Relaxed structures from a DFT study of gaseous ScI2; name: scandium diiodide

They can include metastable forms and fragments. An ion may have rearranged or come apart. Learned potentials proposed many of the starting structures.

The neutral form of ScI2 (2 I and 1 Sc atoms, doublet), relaxed in ωB97X-D3(BJ):
3
pbc="F F F"
Sc 0.003 -0.018 -0.014
I 2.498 -0.263 0.958
I -2.501 0.282 -0.943

The cation of ScI2 (2 I and 1 Sc atoms, charge +1, singlet), relaxed in ωB97X-D3(BJ):
3
pbc="F F F"
Sc 0.308 0.529 -0.633
I 1.825 -0.477 1.103
I -2.133 -0.052 -0.47

The anion of ScI2 (2 I and 1 Sc atoms, charge -1, singlet), relaxed in ωB97X-D3(BJ):
3
pbc="F F F"
Sc 0 0 0
I 2.484 0.974 -0.505
I -2.483 -0.975 0.505
